Relaxed structures from a DFT study of interstitial Na at the coherent twin boundary on (111) in InP (F-43m); a rotation twin

They can include metastable forms, forms that only their symmetry keeps from distorting, and reference structures, such as a clean host or a free molecule. Many lattices were held, and may come from another functional. Learned potentials proposed many of the starting structures, and made any amorphous part.

A periodic cell with the fault and a point defect at one site (120 In, 1 Na and 120 P atoms, charge +1), relaxed in r2SCAN:
241
Lattice="12.6145 -7.283 0 0 14.566 0 0 0 34.3467" pbc="T T T"
P 6.294 -3.631 2.539
P 6.328 3.652 2.54
P 0.004 7.265 2.54
P 10.524 -3.644 2.557
P 0.004 0.001 2.559
P 4.202 -0.005 2.557
P 8.413 0 2.553
P 2.099 3.639 2.558
P 10.515 3.65 2.557
P 4.209 7.283 2.553
P 8.421 7.278 2.557
P 2.108 10.933 2.557
In 8.4 -4.847 3.353
In 2.099 -1.209 3.426
In 6.311 -1.209 3.405
In 10.512 -1.215 3.405
In 0.004 2.42 3.426
In 4.223 2.436 3.355
In 8.418 2.426 3.405
In 2.11 6.067 3.405
In 6.311 6.074 3.405
In 10.524 6.074 3.426
In 0.004 9.696 3.354
In 4.205 9.709 3.405
P 8.308 -4.796 5.935
P 4.307 2.485 5.937
P 0.002 9.594 5.937
P 2.075 -1.197 6.021
P 6.29 -1.201 5.984
P 10.513 -1.237 5.985
P 0.001 2.394 6.021
P 8.432 2.438 5.985
P 2.106 6.046 5.985
P 6.329 6.081 5.984
P 10.545 6.088 6.021
P 4.186 9.721 5.985
In 10.355 -5.976 6.785
In 2.258 1.303 6.786
In 0.003 11.958 6.786
In 4.193 -2.42 6.857
In 8.392 -2.393 6.86
In 6.348 1.214 6.86
In 10.494 1.18 6.86
In 0.002 4.84 6.857
In 4.226 4.889 6.86
In 8.427 4.864 6.856
In 2.123 8.463 6.86
In 6.269 8.496 6.86
Na 12.607 -7.279 8.099
P 10.492 -6.058 9.426
P 4.221 -2.438 9.436
P 8.412 -2.425 9.438
P 2.121 1.225 9.426
P 6.309 1.209 9.438
P 10.508 1.214 9.438
P 8.393 4.844 9.436
P 0 4.875 9.436
P 4.202 4.858 9.437
P 2.106 8.497 9.438
P 6.305 8.492 9.437
P 0 12.117 9.425
In 8.383 -4.841 10.317
In 2.142 -1.237 10.327
In 6.312 -1.215 10.31
In 10.509 -1.21 10.31
In 4.229 2.442 10.316
In 8.407 2.422 10.31
In -0.001 2.474 10.328
In 10.471 6.046 10.327
In 2.105 6.073 10.31
In 6.301 6.068 10.309
In -0.001 9.682 10.316
In 4.207 9.704 10.31
P 12.613 -4.855 12.884
P 6.308 -1.216 12.876
P 10.51 -1.213 12.876
P 4.202 2.426 12.879
P 8.407 2.425 12.876
P 12.613 2.428 12.878
P 2.101 6.07 12.876
P 6.303 6.067 12.876
P 10.509 6.068 12.883
P 4.205 9.708 12.876
P 8.408 9.709 12.879
P 2.102 13.35 12.883
In 10.507 -3.637 13.743
In 4.209 -0.001 13.743
In 8.408 -0.002 13.744
In 12.613 -0.002 13.741
In 2.103 3.646 13.743
In 6.307 3.641 13.741
In 10.507 3.635 13.743
In 4.203 7.282 13.744
In 8.401 7.281 13.743
In 12.613 7.282 13.741
In 2.104 10.918 13.743
In 6.304 10.924 13.742
P 10.509 -3.642 16.31
P 4.202 -0.001 16.31
P 8.407 -0.001 16.311
P 12.611 0 16.309
P 2.099 3.641 16.31
P 6.303 3.64 16.309
P 10.508 3.641 16.309
P 4.202 7.282 16.311
P 8.406 7.282 16.309
P 12.611 7.282 16.307
P 2.1 10.923 16.31
P 6.305 10.923 16.309
In 8.406 -2.429 17.172
In 12.611 -2.427 17.171
In 2.099 1.213 17.17
In 6.304 1.213 17.171
In 10.509 1.213 17.171
In 4.202 4.855 17.171
In 8.405 4.854 17.17
In 12.611 4.854 17.17
In 2.099 8.496 17.172
In 6.304 8.496 17.171
In 10.509 8.496 17.17
In 4.203 12.137 17.171
P 4.202 -2.427 19.74
P 8.407 -2.428 19.741
P 12.612 -2.427 19.74
P 2.099 1.214 19.74
P 6.304 1.214 19.741
P 10.509 1.214 19.74
P 4.202 4.856 19.741
P 8.406 4.855 19.74
P 12.611 4.856 19.739
P 2.099 8.497 19.741
P 6.304 8.497 19.741
P 10.509 8.497 19.739
In 12.611 -4.855 20.598
In 6.304 -1.214 20.599
In 10.509 -1.213 20.599
In 4.202 2.428 20.599
In 8.407 2.428 20.599
In 12.611 2.428 20.599
In 2.099 6.069 20.599
In 6.304 6.069 20.599
In 10.509 6.069 20.598
In 4.202 9.711 20.599
In 8.407 9.71 20.599
In 2.1 13.352 20.598
P 8.408 -4.855 23.17
P 12.613 -4.855 23.169
P 2.101 -1.214 23.169
P 6.305 -1.214 23.17
P 10.51 -1.213 23.17
P 4.203 2.428 23.17
P 8.408 2.428 23.17
P 12.613 2.428 23.17
P 2.101 6.069 23.17
P 6.305 6.069 23.17
P 10.509 6.069 23.169
P 4.203 9.711 23.17
In 12.613 -7.283 24.027
In 6.306 -3.641 24.03
In 10.51 -3.641 24.03
In 4.203 0.001 24.03
In 8.408 0 24.029
In 12.613 0 24.03
In 2.101 3.642 24.03
In 6.305 3.642 24.03
In 10.51 3.642 24.03
In 4.203 7.283 24.029
In 8.408 7.283 24.03
In 2.101 10.925 24.03
P 6.308 -3.641 26.611
P 10.512 -3.64 26.611
P 0 0.001 26.607
P 4.206 0.001 26.611
P 8.41 0.001 26.61
P 2.103 3.642 26.611
P 6.307 3.642 26.611
P 10.512 3.642 26.611
P 0 7.284 26.611
P 4.205 7.284 26.61
P 8.409 7.284 26.611
P 2.103 10.925 26.611
In 8.411 -4.854 27.463
In 2.103 -1.212 27.46
In 6.309 -1.213 27.463
In 10.513 -1.212 27.463
In 0.001 2.428 27.461
In 4.206 2.429 27.463
In 8.41 2.428 27.462
In 2.104 6.071 27.463
In 6.307 6.07 27.463
In 10.513 6.07 27.46
In 0.001 9.712 27.463
In 4.206 9.711 27.463
P 8.412 -4.855 30.04
P 2.103 -1.212 30.036
P 6.311 -1.213 30.039
P 10.514 -1.211 30.039
P 0.002 2.427 30.036
P 4.207 2.428 30.04
P 8.411 2.428 30.039
P 2.105 6.072 30.039
P 6.308 6.07 30.039
P 10.516 6.071 30.036
P 0.002 9.712 30.04
P 4.208 9.711 30.039
In 10.515 -6.068 30.89
In 4.206 -2.426 30.883
In 8.414 -2.427 30.892
In 2.105 1.215 30.89
In 6.309 1.214 30.891
In 10.514 1.217 30.891
In 0.003 4.855 30.883
In 4.206 4.856 30.891
In 8.414 4.857 30.883
In 2.105 8.5 30.892
In 6.311 8.497 30.891
In 0.003 12.14 30.89
P 10.517 -6.069 33.47
P 4.205 -2.424 33.461
P 8.415 -2.428 33.472
P 2.105 1.214 33.47
P 6.309 1.213 33.471
P 10.515 1.218 33.471
P 0.004 4.852 33.461
P 4.206 4.855 33.471
P 8.417 4.858 33.461
P 2.106 8.501 33.472
P 6.313 8.496 33.471
P 0.004 12.141 33.47
In 6.305 -3.638 34.307
In 10.52 -3.642 34.32
In 0.004 0.001 34.322
In 4.205 -0.001 34.32
In 8.414 0.001 34.318
In 2.102 3.641 34.32
In 6.316 3.645 34.307
In 10.516 3.648 34.32
In 0.003 7.278 34.308
In 4.209 7.284 34.318
In 8.417 7.281 34.32
In 2.107 10.93 34.32

A periodic cell with the fault and a point defect at one site (120 In, 1 Na and 120 P atoms, charge +1), relaxed in r2SCAN:
241
Lattice="12.6145 -7.283 0 0 14.566 0 0 0 34.3467" pbc="T T T"
P 10.386 -3.571 2.5
P 6.422 3.709 2.502
P 2.099 10.777 2.498
P 0.023 0.013 2.574
P 4.175 0.012 2.574
P 8.384 0.015 2.552
P 12.609 -0.028 2.553
P 2.098 3.611 2.574
P 10.532 3.653 2.553
P 4.204 7.254 2.552
P 8.429 7.297 2.553
P 6.28 10.936 2.553
In 12.426 -4.747 3.342
In 4.382 2.533 3.344
In 2.1 13.13 3.34
In 6.29 -1.206 3.428
In 10.484 -1.171 3.432
In 8.454 2.427 3.432
In 12.584 2.384 3.433
In 2.099 6.053 3.428
In 6.328 6.11 3.432
In 10.523 6.077 3.428
In 4.229 9.666 3.432
In 8.357 9.709 3.433
Na 2.09 1.197 4.289
P 8.407 -4.853 6
P 2.098 -1.191 5.977
P 6.301 -1.21 5.998
P 10.508 -1.214 5.999
P 0.017 2.416 5.976
P 4.177 2.415 5.977
P 8.404 2.43 5.999
P 12.612 2.429 5.999
P 2.099 6.067 5.998
P 6.304 6.068 5.999
P 10.511 6.072 5.998
P 4.2 9.712 5.999
In 10.513 -6.066 6.86
In 4.198 -2.423 6.86
In 8.403 -2.424 6.867
In 12.612 -2.432 6.86
In 6.298 1.218 6.859
In 10.508 1.215 6.873
In 4.2 4.851 6.859
In 8.409 4.859 6.867
In 2.099 8.494 6.867
In 6.304 8.498 6.873
In 0 12.142 6.861
In 2.098 1.214 7.098
P 10.507 -6.066 9.437
P 4.202 -2.427 9.438
P 8.405 -2.424 9.442
P 12.61 -2.424 9.437
P 6.306 1.217 9.437
P 10.509 1.216 9.446
P 4.203 4.859 9.437
P 8.408 4.859 9.442
P 12.611 4.856 9.438
P 2.099 8.497 9.442
P 6.304 8.499 9.446
P 2.099 1.216 9.601
In 8.405 -4.851 10.305
In 12.569 -4.828 10.343
In 6.303 -1.21 10.305
In 10.506 -1.211 10.305
In 8.408 2.432 10.305
In 12.612 2.427 10.305
In 4.243 2.455 10.343
In 2.099 6.071 10.305
In 6.307 6.072 10.304
In 10.51 6.072 10.305
In 4.201 9.71 10.305
In 2.099 13.306 10.344
P 8.408 -4.851 12.873
P 12.605 -4.847 12.902
P 6.306 -1.21 12.873
P 10.51 -1.211 12.874
P 4.211 2.436 12.902
P 8.408 2.432 12.874
P 2.101 6.073 12.873
P 6.306 6.072 12.873
P 10.51 6.073 12.873
P -0.001 9.714 12.874
P 4.202 9.714 12.874
P 2.101 13.347 12.903
In 6.305 -3.639 13.734
In 4.209 0.001 13.745
In 8.409 0.005 13.734
In 12.612 0.003 13.734
In 10.512 3.644 13.734
In 2.101 3.651 13.745
In 4.205 7.286 13.734
In 8.408 7.288 13.734
In 12.608 7.284 13.744
In 10.5 -3.632 13.75
In 6.316 3.651 13.751
In 2.101 10.916 13.751
P 6.308 -3.638 16.305
P 10.509 -3.636 16.317
P 0 0.003 16.312
P 4.207 0.003 16.313
P 8.41 0.004 16.305
P 2.103 3.646 16.313
P 6.312 3.647 16.317
P 10.513 3.645 16.305
P 0.001 7.286 16.305
P 4.206 7.286 16.305
P 8.411 7.287 16.305
P 2.103 10.923 16.317
In 10.511 -6.066 17.168
In 4.207 -2.426 17.168
In 8.406 -2.422 17.169
In 2.103 1.217 17.167
In 6.31 1.217 17.168
In 10.513 1.217 17.164
In 0 4.86 17.168
In 4.206 4.86 17.168
In 8.415 4.861 17.169
In 2.103 8.495 17.169
In 6.308 8.5 17.164
In 0 12.14 17.168
P 10.514 -6.067 19.74
P 4.209 -2.426 19.74
P 8.411 -2.424 19.74
P 2.106 1.216 19.739
P 6.312 1.216 19.74
P 10.515 1.216 19.737
P 0.003 4.858 19.74
P 4.208 4.859 19.74
P 8.415 4.859 19.74
P 2.106 8.497 19.741
P 6.311 8.499 19.736
P 0.003 12.14 19.74
In 8.412 -4.853 20.593
In 2.106 -1.212 20.592
In 6.31 -1.211 20.597
In 10.515 -1.211 20.594
In 0.003 2.43 20.593
In 4.209 2.43 20.592
In 8.414 2.43 20.593
In 2.106 6.07 20.597
In 6.311 6.072 20.594
In 10.516 6.072 20.596
In 0.003 9.712 20.594
In 4.208 9.712 20.594
P 8.415 -4.855 23.167
P 2.108 -1.214 23.166
P 6.312 -1.213 23.17
P 10.517 -1.213 23.167
P 0.004 2.429 23.166
P 4.211 2.428 23.166
P 8.415 2.428 23.167
P 2.108 6.069 23.17
P 6.313 6.07 23.167
P 10.517 6.069 23.169
P 0.005 9.711 23.167
P 4.21 9.711 23.167
In 6.312 -3.642 24.025
In 10.517 -3.641 24.025
In 0.006 0.001 24.022
In 4.209 0.001 24.023
In 8.415 0.001 24.025
In 2.107 3.64 24.023
In 6.312 3.642 24.024
In 10.517 3.641 24.025
In 0.004 7.283 24.025
In 4.211 7.283 24.025
In 8.414 7.284 24.025
In 2.107 10.924 24.025
P 6.312 -3.644 26.608
P 10.516 -3.642 26.608
P 0.006 0 26.605
P 4.207 0 26.605
P 8.415 -0.001 26.608
P 2.107 3.638 26.605
P 6.312 3.641 26.608
P 10.516 3.64 26.608
P 0.004 7.283 26.608
P 4.21 7.283 26.608
P 8.413 7.282 26.608
P 2.107 10.924 26.608
In 6.31 -1.214 27.449
In 2.107 6.066 27.449
In 10.518 6.069 27.45
In 8.415 -4.857 27.458
In 2.107 -1.214 27.456
In 10.518 -1.215 27.458
In 0.004 2.427 27.456
In 4.21 2.427 27.456
In 8.413 2.426 27.458
In 6.31 6.068 27.458
In 0.004 9.711 27.458
In 4.21 9.711 27.458
P 8.413 -4.858 30.038
P 2.105 -1.214 30.035
P 6.305 -1.213 30.027
P 10.516 -1.216 30.037
P 0.003 2.426 30.035
P 4.206 2.426 30.035
P 8.411 2.425 30.038
P 2.105 6.063 30.027
P 6.308 6.068 30.037
P 10.518 6.07 30.027
P 0.002 9.711 30.037
P 4.207 9.711 30.037
In 10.517 -6.073 30.884
In 4.207 -2.425 30.883
In 8.405 -2.425 30.873
In 2.105 1.213 30.883
In 6.307 1.211 30.884
In 10.514 1.212 30.885
In 0.005 4.853 30.883
In 4.204 4.853 30.883
In 8.417 4.857 30.874
In 2.104 8.488 30.872
In 6.309 8.496 30.885
In 0.002 12.141 30.883
P 4.206 -2.422 33.467
P 8.39 -2.418 33.452
P 2.102 1.213 33.466
P 6.302 1.209 33.467
P 10.512 1.213 33.467
P 0.006 4.853 33.467
P 4.199 4.853 33.467
P 8.428 4.865 33.453
P 12.613 4.861 33.467
P 2.102 8.474 33.451
P 6.307 8.496 33.467
P 10.516 8.492 33.467
In 10.497 -3.633 34.262
In 0.006 0.003 34.329
In 4.198 0.003 34.329
In 8.409 0.005 34.319
In 12.609 -0.003 34.32
In 2.102 3.634 34.328
In 6.322 3.649 34.264
In 10.517 3.638 34.319
In 4.209 7.28 34.318
In 8.409 7.288 34.32
In 2.102 10.906 34.26
In 6.302 10.921 34.32

A periodic cell with the fault and a point defect at one site (120 In, 1 Na and 120 P atoms, charge +1), relaxed in r2SCAN:
241
Lattice="12.6145 -7.283 0 0 14.566 0 0 0 34.3467" pbc="T T T"
P 0 7.284 2.538
P 8.409 7.285 2.538
P 6.307 -3.638 2.558
P 10.515 -3.642 2.554
P 0.001 0.001 2.557
P 4.204 0.002 2.561
P 8.408 0.001 2.558
P 2.103 3.642 2.558
P 6.305 3.642 2.558
P 10.508 3.641 2.554
P 4.204 7.289 2.553
P 2.102 10.928 2.558
In 2.102 -1.212 3.41
In 6.306 -1.212 3.411
In 10.517 -1.211 3.392
In 0.002 2.428 3.408
In 4.204 2.429 3.412
In 8.407 2.428 3.408
In 12.612 2.424 3.392
In 2.099 6.075 3.392
In 6.31 6.075 3.392
In 10.507 6.072 3.392
In 4.205 9.716 3.408
In 8.411 9.708 3.392
P 2.104 -1.21 5.996
P 6.307 -1.21 5.997
P 10.526 -1.207 5.97
P 0.004 2.43 5.991
P 4.205 2.429 5.998
P 8.407 2.429 5.991
P 12.611 2.418 5.97
P 2.094 6.083 5.971
P 6.317 6.083 5.971
P 10.499 6.076 5.97
P 4.205 9.718 5.991
P 8.414 9.7 5.97
In 10.516 -6.069 6.84
In 8.426 -2.434 6.785
In 10.51 1.214 6.84
In 12.599 4.85 6.784
In 0.006 4.858 6.84
In 4.206 4.876 6.787
In 8.406 4.858 6.84
In 2.102 8.504 6.84
In 6.309 8.505 6.84
In 4.205 -2.426 6.856
In 2.101 1.218 6.856
In 6.31 1.218 6.856
P 10.535 -6.082 9.427
P 8.535 -2.498 9.376
P 10.492 1.2 9.427
P 0.026 4.848 9.427
P 8.386 4.848 9.426
P 12.488 4.784 9.375
P 4.206 4.995 9.378
P 2.101 8.525 9.427
P 6.311 8.525 9.427
P 4.204 -2.395 9.453
P 2.127 1.2 9.454
P 6.286 1.201 9.454
In 6.497 -1.319 10.218
In 4.207 2.638 10.218
In 1.91 13.244 10.219
In 10.562 -1.21 10.307
In 0.014 2.424 10.3
In 8.4 2.424 10.3
In 12.592 2.385 10.307
In 2.079 6.113 10.307
In 6.333 6.113 10.307
In 10.462 6.074 10.307
In 4.206 9.729 10.299
In 8.434 9.668 10.307
Na 4.199 -0.014 11.163
P 8.412 -4.851 12.875
P 2.123 -1.2 12.854
P 6.29 -1.2 12.853
P 10.513 -1.212 12.875
P 0.003 2.431 12.87
P 4.207 2.405 12.853
P 8.412 2.43 12.87
P 2.107 6.071 12.874
P 6.308 6.071 12.875
P 10.516 6.071 12.875
P 0.002 9.715 12.874
P 4.207 9.714 12.869
In 6.306 -3.636 13.73
In 10.516 -3.64 13.738
In 0.006 0.005 13.73
In 8.408 0.005 13.73
In 2.106 3.639 13.73
In 6.308 3.639 13.729
In 10.513 3.643 13.738
In 0.003 7.285 13.742
In 4.208 7.288 13.738
In 8.412 7.285 13.744
In 2.108 10.929 13.73
In 4.208 0.003 13.967
P 6.314 -3.639 16.301
P 10.515 -3.639 16.306
P 0.001 -0.001 16.301
P 8.414 -0.001 16.301
P 2.107 3.647 16.301
P 6.307 3.647 16.301
P 10.514 3.643 16.307
P 0.003 7.285 16.309
P 4.207 7.286 16.306
P 8.412 7.285 16.31
P 2.101 10.927 16.302
P 4.207 0.001 16.465
In 10.514 -6.066 17.17
In 8.414 -2.427 17.174
In 2.063 1.24 17.207
In 6.351 1.24 17.207
In 10.516 1.216 17.17
In 0.001 4.858 17.17
In 4.207 4.86 17.174
In 8.413 4.858 17.17
In 2.104 8.498 17.17
In 6.309 8.498 17.17
In 0 12.139 17.174
In 4.207 12.091 17.207
P 10.514 -6.069 19.74
P 8.413 -2.428 19.741
P 10.513 1.214 19.74
P 0.001 4.855 19.74
P 4.206 4.857 19.742
P 8.411 4.855 19.74
P 2.104 8.497 19.74
P 6.308 8.497 19.74
P 0 12.138 19.742
P 2.096 1.219 19.767
P 6.317 1.218 19.767
P 4.206 12.129 19.767
In 8.41 -4.857 20.602
In 12.606 -4.849 20.616
In 6.313 -1.217 20.609
In 10.514 -1.213 20.602
In 4.206 2.433 20.609
In 8.421 2.433 20.616
In 2.102 6.07 20.602
In 6.31 6.07 20.602
In 10.512 6.07 20.602
In 0.001 9.709 20.602
In 4.206 9.699 20.616
In 2.099 13.35 20.609
P 12.61 -4.855 23.182
P 6.307 -1.216 23.177
P 10.512 -1.216 23.172
P 4.204 2.426 23.177
P 8.412 2.427 23.182
P 2.101 6.067 23.172
P 6.307 6.067 23.172
P 10.511 6.067 23.172
P -0.001 9.708 23.172
P 4.204 9.705 23.182
P 8.409 9.708 23.172
P 2.101 13.35 23.177
In 10.507 -3.641 24.039
In 4.204 -0.002 24.038
In 8.41 -0.002 24.037
In 2.101 3.641 24.038
In 6.307 3.641 24.038
In 10.514 3.641 24.039
In -0.001 7.281 24.036
In 4.204 7.277 24.039
In 8.408 7.281 24.036
In 12.612 7.281 24.038
In 2.1 10.921 24.037
In 6.307 10.921 24.038
P 10.508 -3.644 26.616
P 4.202 -0.003 26.616
P 8.407 -0.003 26.615
P 12.611 -0.003 26.614
P 2.1 3.64 26.615
P 6.304 3.639 26.616
P 10.51 3.639 26.616
P 4.202 7.279 26.616
P 8.407 7.28 26.614
P 12.611 7.28 26.616
P 2.099 10.922 26.615
P 6.305 10.922 26.616
In 12.612 -4.857 27.467
In 6.305 -1.216 27.47
In 10.51 -1.216 27.47
In 4.202 2.425 27.47
In 8.407 2.425 27.467
In 12.612 2.425 27.47
In 2.099 6.067 27.47
In 6.305 6.067 27.47
In 10.509 6.067 27.47
In 4.202 9.708 27.467
In 8.407 9.708 27.47
In 2.099 13.35 27.47
P 12.613 -4.858 30.04
P 6.304 -1.216 30.044
P 10.509 -1.216 30.043
P 4.202 2.426 30.044
P 8.405 2.425 30.041
P 12.61 2.426 30.044
P 2.1 6.068 30.043
P 6.304 6.068 30.044
P 10.508 6.066 30.044
P 4.202 9.71 30.04
P 8.407 9.708 30.044
P 2.099 13.35 30.044
In 8.407 -2.43 30.896
In 12.612 -2.431 30.893
In 2.1 1.212 30.896
In 6.304 1.212 30.896
In 10.507 1.212 30.894
In 4.202 4.854 30.896
In 8.406 4.852 30.893
In 12.611 4.853 30.897
In 2.1 8.497 30.893
In 6.303 8.497 30.893
In 10.511 8.495 30.893
In 4.202 12.137 30.896
P 10.513 -6.07 33.469
P 4.203 -2.427 33.474
P 8.409 -2.428 33.474
P 2.101 1.213 33.473
P 6.304 1.213 33.474
P 10.507 1.213 33.47
P 0 4.852 33.469
P 4.203 4.856 33.474
P 8.406 4.852 33.469
P 12.612 4.854 33.474
P 2.102 8.5 33.469
P 6.304 8.499 33.469
In 6.305 -3.64 34.324
In 10.512 -3.643 34.321
In 0 -0.001 34.324
In 4.203 0 34.327
In 8.406 -0.001 34.325
In 12.613 0 34.309
In 2.102 3.641 34.325
In 6.304 3.64 34.324
In 10.508 3.64 34.321
In 4.203 7.286 34.321
In 8.408 7.283 34.309
In 2.101 10.926 34.325

A periodic cell with the fault and a point defect at one site (120 In, 1 Na and 120 P atoms, charge +1), relaxed in r2SCAN:
241
Lattice="12.6145 -7.283 0 0 14.566 0 0 0 34.3467" pbc="T T T"
P 12.612 -7.281 2.564
P 6.303 -3.64 2.561
P 10.507 -3.639 2.562
P 4.202 0.002 2.565
P 8.407 0.003 2.561
P 12.611 0 2.561
P 2.1 3.643 2.565
P 6.307 3.645 2.562
P 10.511 3.643 2.561
P 4.203 7.283 2.561
P 8.407 7.286 2.561
P 2.1 10.923 2.562
In 8.405 -4.853 3.411
In 12.609 -4.852 3.408
In 6.306 -1.213 3.409
In 10.508 -1.211 3.411
In 4.206 2.431 3.408
In 8.41 2.43 3.411
In 12.612 2.427 3.411
In 2.1 6.072 3.409
In 6.307 6.072 3.411
In 10.509 6.07 3.408
In 4.203 9.71 3.411
In 2.1 13.35 3.408
P 8.405 -4.852 5.99
P 12.605 -4.849 5.991
P 6.311 -1.215 5.988
P 10.507 -1.211 5.99
P 4.214 2.434 5.991
P 8.414 2.431 5.99
P 2.102 6.074 5.988
P 6.311 6.073 5.99
P 10.508 6.068 5.988
P 0 9.707 5.99
P 4.204 9.706 5.99
P 2.102 13.342 5.991
In 4.213 -2.433 6.836
In 2.102 1.214 6.789
In 6.316 1.211 6.837
In 10.512 1.215 6.85
In -0.001 4.866 6.837
In 4.206 4.866 6.837
In 12.607 4.85 6.836
In 6.307 8.498 6.849
In 10.503 8.494 6.837
In 8.411 -2.428 6.85
In 8.408 4.856 6.85
In 2.102 8.499 6.85
P 8.41 -2.427 9.438
P 12.61 -2.398 9.426
P 2.105 1.212 9.391
P 6.339 1.204 9.426
P 10.514 1.213 9.437
P 12.593 4.833 9.426
P 4.213 4.886 9.426
P 8.413 4.856 9.438
P 2.104 8.495 9.438
P 6.309 8.496 9.436
P 10.485 8.487 9.426
P 4.231 12.116 9.425
In 12.545 -4.814 10.24
In 4.28 2.47 10.239
In 2.105 13.266 10.24
In 8.397 -4.848 10.299
In 6.312 -1.216 10.3
In 10.5 -1.206 10.299
In 8.426 2.435 10.299
In 2.104 6.072 10.3
In 6.323 6.077 10.299
In 10.511 6.067 10.299
In 0.001 9.693 10.299
In 4.208 9.694 10.299
Na 2.11 1.209 12.02
P 12.578 -4.833 12.894
P 6.34 -1.232 12.875
P 10.518 -1.208 12.875
P 8.419 2.421 12.875
P 12.611 2.424 12.875
P 4.252 2.451 12.895
P 2.106 6.101 12.875
P 6.309 6.075 12.875
P 10.488 6.052 12.875
P 4.216 9.707 12.875
P 8.408 9.704 12.875
P 2.107 13.301 12.895
In 10.466 -3.614 13.768
In 4.281 -0.043 13.804
In 8.424 0.003 13.754
In 12.609 0.006 13.754
In 10.514 3.629 13.754
In 2.107 3.723 13.802
In 6.362 3.67 13.769
In 12.548 7.24 13.803
In 4.217 7.289 13.754
In 8.403 7.286 13.754
In 2.106 10.864 13.769
In 6.313 10.912 13.754
P 6.313 -3.644 16.322
P 10.514 -3.641 16.33
P 8.416 -0.002 16.322
P 6.313 3.642 16.331
P 10.513 3.639 16.322
P 0.003 7.286 16.322
P 4.209 7.285 16.322
P 8.41 7.281 16.322
P 2.106 10.921 16.331
P 4.215 -0.005 16.353
P 2.106 3.649 16.352
P 12.611 7.278 16.352
In 8.41 -2.426 17.193
In 12.609 -2.418 17.197
In 2.106 1.213 17.192
In 6.324 1.216 17.198
In 10.515 1.213 17.19
In 4.217 4.865 17.198
In 8.417 4.857 17.193
In 2.106 8.492 17.193
In 6.31 8.496 17.19
In 10.502 8.499 17.198
In -0.001 12.125 17.198
In 4.213 12.124 17.198
P 10.511 -6.069 19.763
P 8.411 -2.428 19.759
P 2.104 1.213 19.758
P 6.312 1.214 19.763
P 10.514 1.213 19.758
P 0 4.856 19.762
P 4.209 4.856 19.763
P 8.412 4.855 19.759
P 2.104 8.495 19.76
P 6.309 8.496 19.758
P 0.002 12.135 19.763
P 4.207 12.135 19.762
In 8.409 -4.855 20.622
In 2.104 -1.215 20.619
In 6.309 -1.215 20.621
In 10.511 -1.213 20.622
In 0.001 2.428 20.619
In 4.207 2.427 20.619
In 8.414 2.428 20.622
In 2.104 6.069 20.621
In 6.311 6.07 20.622
In 10.513 6.068 20.621
In 0.001 9.707 20.622
In 4.207 9.707 20.622
P 8.409 -4.855 23.189
P 2.102 -1.214 23.187
P 6.307 -1.214 23.188
P 10.512 -1.214 23.189
P 0 2.427 23.187
P 4.205 2.427 23.187
P 8.41 2.428 23.189
P 2.102 6.069 23.188
P 6.308 6.069 23.189
P 10.512 6.069 23.188
P 0 9.71 23.189
P 4.205 9.71 23.189
In 6.307 -3.642 24.052
In 10.512 -3.642 24.05
In 0 0 24.051
In 4.204 0 24.05
In 8.409 0 24.051
In 2.102 3.641 24.05
In 6.307 3.641 24.05
In 10.512 3.641 24.051
In 0 7.282 24.052
In 4.205 7.282 24.051
In 8.41 7.283 24.051
In 2.102 10.924 24.05
P 12.613 -7.282 26.627
P 6.306 -3.641 26.628
P 10.511 -3.641 26.627
P 4.203 0.001 26.627
P 8.408 0.001 26.628
P 12.613 0 26.628
P 2.101 3.642 26.627
P 6.305 3.642 26.627
P 10.511 3.642 26.628
P 4.203 7.283 26.628
P 8.408 7.284 26.628
P 2.101 10.925 26.627
In 8.408 -4.854 27.481
In 12.613 -4.855 27.481
In 2.101 -1.213 27.481
In 6.305 -1.213 27.481
In 10.511 -1.213 27.481
In 4.203 2.428 27.481
In 8.408 2.428 27.481
In 12.613 2.428 27.481
In 2.101 6.07 27.481
In 6.306 6.07 27.481
In 10.511 6.07 27.481
In 4.203 9.711 27.481
P 8.407 -4.854 30.053
P 12.612 -4.854 30.053
P 2.099 -1.212 30.053
P 6.304 -1.212 30.054
P 10.509 -1.213 30.053
P 4.202 2.429 30.053
P 8.406 2.429 30.054
P 12.612 2.429 30.054
P 2.099 6.07 30.054
P 6.304 6.07 30.054
P 10.509 6.07 30.054
P 4.202 9.712 30.054
In 10.509 -6.068 30.906
In 4.202 -2.426 30.906
In 8.407 -2.426 30.906
In 12.612 -2.427 30.906
In 2.099 1.215 30.906
In 6.304 1.215 30.906
In 10.509 1.215 30.905
In 4.202 4.856 30.906
In 8.407 4.857 30.906
In 12.612 4.857 30.906
In 2.099 8.498 30.906
In 6.304 8.498 30.905
P 10.509 -6.067 33.481
P 4.201 -2.425 33.482
P 8.406 -2.425 33.481
P 12.611 -2.426 33.482
P 2.099 1.216 33.482
P 6.303 1.216 33.481
P 10.509 1.216 33.48
P 4.201 4.857 33.482
P 8.407 4.858 33.481
P 12.612 4.858 33.481
P 2.099 8.498 33.481
P 6.304 8.499 33.48
In 12.612 -7.281 34.332
In 6.304 -3.64 34.33
In 10.508 -3.639 34.331
In 4.202 0.002 34.333
In 8.406 0.003 34.33
In 12.611 0.002 34.33
In 2.099 3.643 34.333
In 6.305 3.644 34.331
In 10.51 3.643 34.33
In 4.202 7.285 34.33
In 8.407 7.286 34.33
In 2.099 10.926 34.331
